Relaxed structures from a DFT study of Mo(CO)6 adsorbed on α-quartz SiO2(0001) with 9.7 geminal silanols per nm²

They can include metastable forms and reference structures, such as a clean host or a free molecule. Learned potentials proposed many of the starting structures, and made any amorphous part.

A slab (C6H28MoO90Si35), relaxed in r2SCAN+rVV10 with the first 56 atoms held:
160
Lattice="12.8783 0 0 -6.4392 11.153 0 0 0 30" pbc="T T F"
O 4.898 0.035 5
H 0.004 0.703 5.009
O 0.299 1.628 5
H 8.283 2.296 5.009
O 8.578 3.221 5
H 3.683 3.89 5.009
O 3.978 4.815 5
H -0.916 5.483 5.009
O -0.621 6.408 5
H 7.363 7.076 5.009
O 7.658 8.001 5
H 2.764 8.669 5.009
O 3.058 9.595 5
H -1.836 10.263 5.009
H 6.634 0.006 5.192
H 2.035 1.599 5.192
H 10.314 3.192 5.192
H 5.714 4.786 5.192
H 1.115 6.379 5.192
H -3.485 7.972 5.192
H 4.794 9.565 5.192
O 7.541 0.274 5.441
O 2.942 1.867 5.441
O -1.658 3.46 5.441
O 6.621 5.053 5.441
O 2.022 6.647 5.441
O -2.578 8.24 5.441
O 5.701 9.833 5.441
Si 4.106 0.968 6.098
Si -0.493 2.562 6.098
Si 7.786 4.155 6.098
Si 3.187 5.748 6.098
Si -1.413 7.341 6.098
Si 6.866 8.935 6.098
Si 2.267 10.528 6.098
O 9.677 0.513 6.697
O 5.077 2.107 6.697
O 0.478 3.7 6.697
O 8.757 5.293 6.697
O 4.157 6.887 6.697
O -0.442 8.48 6.697
O -5.042 10.073 6.697
O -0.869 1.538 7.291
O 7.41 3.131 7.291
O 2.81 4.724 7.291
O -1.789 6.317 7.291
O 6.49 7.911 7.291
O 1.891 9.504 7.291
O -2.709 11.097 7.291
Si 10.744 0.739 7.89
Si 6.144 2.333 7.89
Si 1.545 3.926 7.89
Si -3.054 5.519 7.89
Si 5.224 7.113 7.89
Si 0.625 8.706 7.89
Si -3.974 10.299 7.89
O 6.615 0.911 8.48
O 2.017 2.507 8.489
O 10.297 4.1 8.489
O 5.699 5.695 8.488
O 1.1 7.288 8.487
O -3.505 8.877 8.483
O 4.782 10.474 8.486
O 10.065 1.574 9.095
O 5.47 3.167 9.098
O 0.865 4.761 9.094
O 9.141 6.352 9.094
O 4.546 7.949 9.095
O -0.053 9.542 9.095
O -4.65 11.134 9.097
Si 1.748 1.474 9.703
Si 10.026 3.068 9.702
Si 5.431 4.662 9.702
Si 0.827 6.255 9.699
Si -3.781 7.846 9.695
Si 4.509 9.443 9.7
Si -0.092 11.037 9.698
O 4.898 0.095 10.379
O 0.295 1.679 10.379
O 8.575 3.276 10.379
O 3.975 4.867 10.371
O -0.627 6.465 10.371
O 7.645 8.053 10.369
O 3.057 9.657 10.374
O 7.493 0.128 10.812
O 2.889 1.71 10.824
O -1.71 3.3 10.822
O 6.571 4.895 10.825
O 1.969 6.487 10.821
O -2.642 8.081 10.817
O 5.649 9.678 10.824
Si 4.187 1.031 11.492
Si -0.413 2.618 11.489
Si 7.869 4.213 11.494
Si 3.267 5.802 11.485
Si -1.339 7.406 11.477
Si 6.946 8.992 11.486
Si 2.349 10.599 11.482
O 9.854 0.537 11.998
O 5.25 2.128 12.005
O 0.655 3.714 11.996
O 8.939 5.306 12.002
O 4.338 6.894 11.993
O -0.279 8.516 11.969
O -4.855 10.078 11.993
O 3.739 0.195 12.801
O -0.86 1.79 12.804
O 7.419 3.378 12.803
O 2.819 4.965 12.792
O -1.777 6.577 12.794
O 6.498 8.159 12.797
O 1.889 9.765 12.787
Si 10.769 0.886 13.292
Si 6.169 2.478 13.296
Si 1.57 4.067 13.288
Si -3.022 5.67 13.291
Si 5.252 7.251 13.285
Si 0.645 8.849 13.258
Si -3.945 10.437 13.288
O 1.399 7.577 13.921
O 6.907 1.22 14
O 2.296 2.818 14.011
O -2.275 4.422 14
O 6 6.01 14.002
O -3.198 9.192 14.002
O 5.071 10.784 13.994
H 0.986 6.705 14.09
H 6.495 0.358 14.198
H 1.889 1.947 14.188
H 10.194 3.555 14.191
H 5.583 5.152 14.22
H 3.359 7.971 14.211
H -3.6 8.322 14.198
H 4.647 9.929 14.202
O 1.565 0.178 14.296
H 8.907 1.575 14.33
O 9.856 1.789 14.306
H 4.305 3.196 14.325
O 5.261 3.377 14.316
H -0.311 4.794 14.276
O 0.646 4.978 14.291
H 7.976 6.373 14.283
O 8.931 6.566 14.3
O 4.314 8.143 14.29
H -1.225 9.509 14.296
O -0.27 9.707 14.309
H -5.828 11.134 14.284
O 3.287 5.549 15.893
O 2.431 10.011 15.963
O -0.992 7.072 16.074
C 2.698 6.258 16.57
C 2.153 9.122 16.625
C -0.046 7.233 16.696
Mo 1.656 7.52 17.808
C 3.363 7.811 18.917
C 1.149 5.909 18.981
C 0.628 8.775 19.072
O 4.309 7.974 19.533
O 0.865 5.011 19.624
O 0.063 9.47 19.778

A slab (C6H28MoO90Si35), relaxed in r2SCAN+rVV10 with the first 56 atoms held:
160
Lattice="12.8783 0 0 -6.4392 11.153 0 0 0 30" pbc="T T F"
O 4.898 0.035 5
H 0.004 0.703 5.009
O 0.299 1.628 5
H 8.283 2.296 5.009
O 8.578 3.221 5
H 3.683 3.89 5.009
O 3.978 4.815 5
H -0.916 5.483 5.009
O -0.621 6.408 5
H 7.363 7.076 5.009
O 7.658 8.001 5
H 2.764 8.669 5.009
O 3.058 9.595 5
H -1.836 10.263 5.009
H 6.634 0.006 5.192
H 2.035 1.599 5.192
H 10.314 3.192 5.192
H 5.714 4.786 5.192
H 1.115 6.379 5.192
H -3.485 7.972 5.192
H 4.794 9.565 5.192
O 7.541 0.274 5.441
O 2.942 1.867 5.441
O -1.658 3.46 5.441
O 6.621 5.053 5.441
O 2.022 6.647 5.441
O -2.578 8.24 5.441
O 5.701 9.833 5.441
Si 4.106 0.968 6.098
Si -0.493 2.562 6.098
Si 7.786 4.155 6.098
Si 3.187 5.748 6.098
Si -1.413 7.341 6.098
Si 6.866 8.935 6.098
Si 2.267 10.528 6.098
O 9.677 0.513 6.697
O 5.077 2.107 6.697
O 0.478 3.7 6.697
O 8.757 5.293 6.697
O 4.157 6.887 6.697
O -0.442 8.48 6.697
O -5.042 10.073 6.697
O -0.869 1.538 7.291
O 7.41 3.131 7.291
O 2.81 4.724 7.291
O -1.789 6.317 7.291
O 6.49 7.911 7.291
O 1.891 9.504 7.291
O -2.709 11.097 7.291
Si 10.744 0.739 7.89
Si 6.144 2.333 7.89
Si 1.545 3.926 7.89
Si -3.054 5.519 7.89
Si 5.224 7.113 7.89
Si 0.625 8.706 7.89
Si -3.974 10.299 7.89
O 6.62 0.914 8.485
O 2.016 2.504 8.479
O 10.296 4.1 8.487
O 5.698 5.694 8.487
O 1.101 7.288 8.487
O -3.499 8.88 8.485
O 4.775 10.47 8.481
O 10.067 1.573 9.096
O 5.465 3.168 9.095
O 0.87 4.76 9.097
O 9.144 6.354 9.094
O 4.54 7.945 9.093
O -0.053 9.542 9.095
O -4.653 11.135 9.095
Si 1.747 1.477 9.697
Si 10.026 3.067 9.7
Si 5.426 4.662 9.7
Si 0.831 6.255 9.7
Si -3.773 7.848 9.698
Si 4.497 9.44 9.694
Si -0.091 11.037 9.699
O 4.895 0.096 10.372
O 0.297 1.689 10.376
O 8.572 3.273 10.375
O 3.974 4.871 10.376
O -0.626 6.462 10.367
O 7.651 8.059 10.368
O 3.044 9.649 10.366
O 7.487 0.12 10.822
O 2.893 1.722 10.811
O -1.712 3.304 10.823
O 6.568 4.895 10.82
O 1.97 6.49 10.824
O -2.632 8.082 10.82
O 5.636 9.675 10.816
Si 4.188 1.039 11.48
Si -0.412 2.625 11.489
Si 7.866 4.213 11.486
Si 3.269 5.808 11.491
Si -1.333 7.396 11.481
Si 6.939 9 11.474
Si 2.346 10.587 11.484
O 9.862 0.521 11.99
O 5.256 2.13 11.995
O 0.65 3.724 12
O 8.934 5.308 11.991
O 4.339 6.901 11.998
O -0.261 8.488 11.989
O -4.879 10.111 11.966
O 3.729 0.206 12.786
O -0.859 1.79 12.798
O 7.42 3.384 12.8
O 2.82 4.973 12.8
O -1.779 6.558 12.788
O 6.503 8.171 12.791
O 1.899 9.755 12.795
Si 10.773 0.88 13.284
Si 6.17 2.481 13.289
Si 1.569 4.073 13.291
Si -3.029 5.661 13.283
Si 5.256 7.266 13.287
Si 0.652 8.846 13.281
Si -3.956 10.443 13.255
O -3.203 9.171 13.918
O 6.913 1.226 13.991
O 2.306 2.815 13.995
O -2.304 4.412 14.007
O 6.003 6.017 13.995
O 1.4 7.606 13.999
O 5.08 10.787 13.998
H -3.616 8.298 14.085
H 6.489 0.37 14.197
H 1.895 1.953 14.193
H 10.168 3.54 14.183
H 5.593 5.15 14.186
H 0.982 6.748 14.216
H -1.243 9.567 14.204
H 4.676 9.917 14.193
O 1.567 0.148 14.305
H 8.89 1.577 14.279
O 9.844 1.774 14.292
H 4.307 3.169 14.322
O 5.256 3.383 14.301
H -0.295 4.791 14.32
O 0.661 4.972 14.312
H 7.967 6.389 14.267
O 8.924 6.573 14.284
H 3.376 7.967 14.279
O 4.33 8.161 14.295
O -0.287 9.739 14.285
H -5.827 11.105 14.289
O 4.266 0.449 15.948
O -1.312 7.132 15.884
O 7.299 8.633 16.074
C -1.896 7.842 16.563
C -2.446 10.709 16.608
C -4.635 8.805 16.696
Mo -2.93 9.111 17.8
C -1.21 9.418 18.884
C -3.417 7.521 19.011
C -3.962 10.378 19.051
O -0.251 9.588 19.478
O -3.685 6.643 19.688
O -4.534 11.082 19.742

A slab (C6H28MoO90Si35), relaxed in r2SCAN+rVV10 with the first 56 atoms held:
160
Lattice="12.8783 0 0 -6.4392 11.153 0 0 0 30" pbc="T T F"
O 4.898 0.035 5
H 0.004 0.703 5.009
O 0.299 1.628 5
H 8.283 2.296 5.009
O 8.578 3.221 5
H 3.683 3.89 5.009
O 3.978 4.815 5
H -0.916 5.483 5.009
O -0.621 6.408 5
H 7.363 7.076 5.009
O 7.658 8.001 5
H 2.764 8.669 5.009
O 3.058 9.595 5
H -1.836 10.263 5.009
H 6.634 0.006 5.192
H 2.035 1.599 5.192
H 10.314 3.192 5.192
H 5.714 4.786 5.192
H 1.115 6.379 5.192
H -3.485 7.972 5.192
H 4.794 9.565 5.192
O 7.541 0.274 5.441
O 2.942 1.867 5.441
O -1.658 3.46 5.441
O 6.621 5.053 5.441
O 2.022 6.647 5.441
O -2.578 8.24 5.441
O 5.701 9.833 5.441
Si 4.106 0.968 6.098
Si -0.493 2.562 6.098
Si 7.786 4.155 6.098
Si 3.187 5.748 6.098
Si -1.413 7.341 6.098
Si 6.866 8.935 6.098
Si 2.267 10.528 6.098
O 9.677 0.513 6.697
O 5.077 2.107 6.697
O 0.478 3.7 6.697
O 8.757 5.293 6.697
O 4.157 6.887 6.697
O -0.442 8.48 6.697
O -5.042 10.073 6.697
O -0.869 1.538 7.291
O 7.41 3.131 7.291
O 2.81 4.724 7.291
O -1.789 6.317 7.291
O 6.49 7.911 7.291
O 1.891 9.504 7.291
O -2.709 11.097 7.291
Si 10.744 0.739 7.89
Si 6.144 2.333 7.89
Si 1.545 3.926 7.89
Si -3.054 5.519 7.89
Si 5.224 7.113 7.89
Si 0.625 8.706 7.89
Si -3.974 10.299 7.89
O 6.621 0.914 8.484
O 2.015 2.504 8.479
O 10.296 4.099 8.487
O 5.697 5.694 8.487
O 1.099 7.287 8.487
O -3.5 8.88 8.485
O 4.774 10.47 8.482
O 10.068 1.574 9.097
O 5.466 3.168 9.095
O 0.87 4.76 9.097
O 9.145 6.354 9.095
O 4.54 7.945 9.093
O -0.052 9.543 9.095
O -4.652 11.135 9.095
Si 1.748 1.477 9.697
Si 10.028 3.068 9.701
Si 5.428 4.662 9.701
Si 0.832 6.255 9.701
Si -3.772 7.848 9.698
Si 4.498 9.44 9.694
Si -0.089 11.037 9.699
O 4.898 0.098 10.373
O 0.3 1.688 10.379
O 8.576 3.274 10.378
O 3.977 4.87 10.38
O -0.623 6.461 10.373
O 7.652 8.058 10.369
O 3.046 9.648 10.37
O 7.49 0.122 10.821
O 2.895 1.724 10.81
O -1.708 3.305 10.821
O 6.572 4.896 10.819
O 1.973 6.491 10.822
O -2.63 8.082 10.819
O 5.638 9.677 10.814
Si 4.19 1.042 11.479
Si -0.41 2.627 11.489
Si 7.868 4.215 11.487
Si 3.27 5.809 11.492
Si -1.332 7.398 11.484
Si 6.94 9.001 11.474
Si 2.347 10.589 11.486
O 9.863 0.523 11.991
O 5.257 2.132 11.995
O 0.653 3.725 12.001
O 8.936 5.311 11.993
O 4.341 6.903 11.999
O -0.262 8.492 11.991
O -4.877 10.112 11.963
O 3.73 0.209 12.785
O -0.86 1.794 12.8
O 7.421 3.388 12.802
O 2.819 4.978 12.803
O -1.78 6.565 12.794
O 6.503 8.175 12.791
O 1.897 9.759 12.798
Si 10.773 0.884 13.285
Si 6.17 2.485 13.29
Si 1.568 4.077 13.293
Si -3.031 5.667 13.287
Si 5.256 7.27 13.288
Si 0.649 8.852 13.284
Si -3.956 10.448 13.253
O -3.204 9.177 13.921
O 6.911 1.23 13.993
O 2.305 2.821 14
O -2.305 4.419 14.013
O 6.002 6.022 13.999
O 1.395 7.611 14.003
O 5.081 10.792 14.001
H -3.616 8.303 14.088
H 6.487 0.374 14.198
H 1.894 1.957 14.193
H 10.167 3.547 14.188
H 5.593 5.154 14.188
H 0.979 6.752 14.217
H -1.245 9.57 14.21
H 4.678 9.922 14.195
O 1.564 0.155 14.299
H 8.889 1.582 14.28
O 9.843 1.778 14.292
H 4.308 3.173 14.326
O 5.256 3.389 14.3
H -0.299 4.793 14.318
O 0.656 4.977 14.31
H 7.963 6.395 14.267
O 8.921 6.58 14.285
H 3.374 7.973 14.278
O 4.329 8.167 14.294
O -0.29 9.745 14.286
H -5.83 11.111 14.283
O 4.239 0.492 15.926
O -1.365 7.197 15.971
O 7.24 8.672 16.015
C -1.967 7.912 16.629
C -2.507 10.77 16.595
C -4.711 8.865 16.656
Mo -3.045 9.205 17.806
C -3.582 7.646 19.038
C -1.376 9.548 18.957
C -4.13 10.509 18.969
O 1.705 0.085 19.606
O -0.449 9.742 19.594
O -3.88 6.785 19.723

A slab (C6H28MoO90Si35), relaxed in r2SCAN+rVV10 with the first 56 atoms held:
160
Lattice="12.8783 0 0 -6.4392 11.153 0 0 0 30" pbc="T T F"
O 4.898 0.035 5
H 0.004 0.703 5.009
O 0.299 1.628 5
H 8.283 2.296 5.009
O 8.578 3.221 5
H 3.683 3.89 5.009
O 3.978 4.815 5
H -0.916 5.483 5.009
O -0.621 6.408 5
H 7.363 7.076 5.009
O 7.658 8.001 5
H 2.764 8.669 5.009
O 3.058 9.595 5
H -1.836 10.263 5.009
H 6.634 0.006 5.192
H 2.035 1.599 5.192
H 10.314 3.192 5.192
H 5.714 4.786 5.192
H 1.115 6.379 5.192
H -3.485 7.972 5.192
H 4.794 9.565 5.192
O 7.541 0.274 5.441
O 2.942 1.867 5.441
O -1.658 3.46 5.441
O 6.621 5.053 5.441
O 2.022 6.647 5.441
O -2.578 8.24 5.441
O 5.701 9.833 5.441
Si 4.106 0.968 6.098
Si -0.493 2.562 6.098
Si 7.786 4.155 6.098
Si 3.187 5.748 6.098
Si -1.413 7.341 6.098
Si 6.866 8.935 6.098
Si 2.267 10.528 6.098
O 9.677 0.513 6.697
O 5.077 2.107 6.697
O 0.478 3.7 6.697
O 8.757 5.293 6.697
O 4.157 6.887 6.697
O -0.442 8.48 6.697
O -5.042 10.073 6.697
O -0.869 1.538 7.291
O 7.41 3.131 7.291
O 2.81 4.724 7.291
O -1.789 6.317 7.291
O 6.49 7.911 7.291
O 1.891 9.504 7.291
O -2.709 11.097 7.291
Si 10.744 0.739 7.89
Si 6.144 2.333 7.89
Si 1.545 3.926 7.89
Si -3.054 5.519 7.89
Si 5.224 7.113 7.89
Si 0.625 8.706 7.89
Si -3.974 10.299 7.89
O 6.616 0.914 8.487
O 2.015 2.506 8.488
O 10.293 4.098 8.484
O 5.704 5.694 8.479
O 1.096 7.287 8.488
O -3.503 8.877 8.481
O 4.775 10.472 8.488
O 10.061 1.573 9.094
O 5.469 3.17 9.096
O 0.866 4.763 9.093
O 9.149 6.354 9.098
O 4.547 7.947 9.097
O -0.054 9.543 9.095
O -4.649 11.129 9.097
Si 1.743 1.469 9.697
Si 10.023 3.067 9.698
Si 5.435 4.665 9.695
Si 0.828 6.256 9.702
Si -3.769 7.85 9.7
Si 4.509 9.441 9.703
Si -0.091 11.036 9.703
O 4.898 0.096 10.383
O 0.279 1.655 10.355
O 8.575 3.276 10.383
O 3.982 4.881 10.365
O -0.62 6.462 10.386
O 7.662 8.058 10.385
O 3.06 9.649 10.386
O 7.494 0.119 10.819
O 2.88 1.707 10.822
O -1.707 3.302 10.812
O 6.576 4.904 10.815
O 1.973 6.494 10.819
O -2.621 8.093 10.812
O 5.655 9.678 10.819
Si 4.183 1.035 11.49
Si -0.411 2.606 11.465
Si 7.868 4.22 11.49
Si 3.275 5.815 11.479
Si -1.329 7.412 11.488
Si 6.95 8.999 11.492
Si 2.351 10.594 11.492
O 0.688 3.684 11.938
O 9.859 0.537 11.996
O 5.241 2.141 11.996
O 8.941 5.309 11.999
O 4.337 6.909 11.998
O -0.258 8.504 11.995
O -4.863 10.097 12.002
O 3.736 0.208 12.805
O -0.857 1.799 12.791
O 7.407 3.396 12.802
O 2.827 4.967 12.78
O -1.79 6.591 12.802
O 6.495 8.173 12.805
O 1.897 9.771 12.808
Si 1.563 4.075 13.243
Si 10.769 0.903 13.289
Si 6.156 2.493 13.289
Si -3.034 5.683 13.294
Si 5.246 7.269 13.293
Si 0.648 8.866 13.292
Si -3.954 10.46 13.296
O 6.898 1.242 13.995
O 2.266 2.854 14.037
O -2.278 4.441 14.01
O 5.989 6.02 14.005
O 1.379 7.612 14.01
O -3.219 9.213 14.017
O 5.06 10.808 14.013
H -0.365 4.812 14.126
H 0.965 6.733 14.126
H 6.491 0.372 14.185
H 1.866 1.974 14.192
H 10.205 3.562 14.183
O 0.591 5.008 14.175
H 5.57 5.162 14.216
H -3.626 8.345 14.209
H 4.65 9.939 14.192
H 0.612 0.027 14.309
O 1.566 0.218 14.297
H 8.889 1.625 14.269
O 9.843 1.819 14.281
H 4.285 3.211 14.304
O 5.241 3.39 14.306
H 7.955 6.375 14.281
O 8.909 6.57 14.3
H 3.372 7.959 14.307
O 4.322 8.171 14.297
H -1.221 9.551 14.323
O -0.273 9.768 14.298
O -0.288 2.431 15.969
O 3.083 5.385 16.053
O -1.121 6.847 16.101
C 0.009 3.283 16.671
C 2.185 5.182 16.731
C -0.532 6.126 16.765
Mo 0.552 4.818 17.92
C 1.655 3.501 19.048
C -1.104 4.453 19.084
C 1.103 6.357 19.168
O 2.27 2.767 19.669
O -2.025 4.249 19.726
O 1.41 7.21 19.86
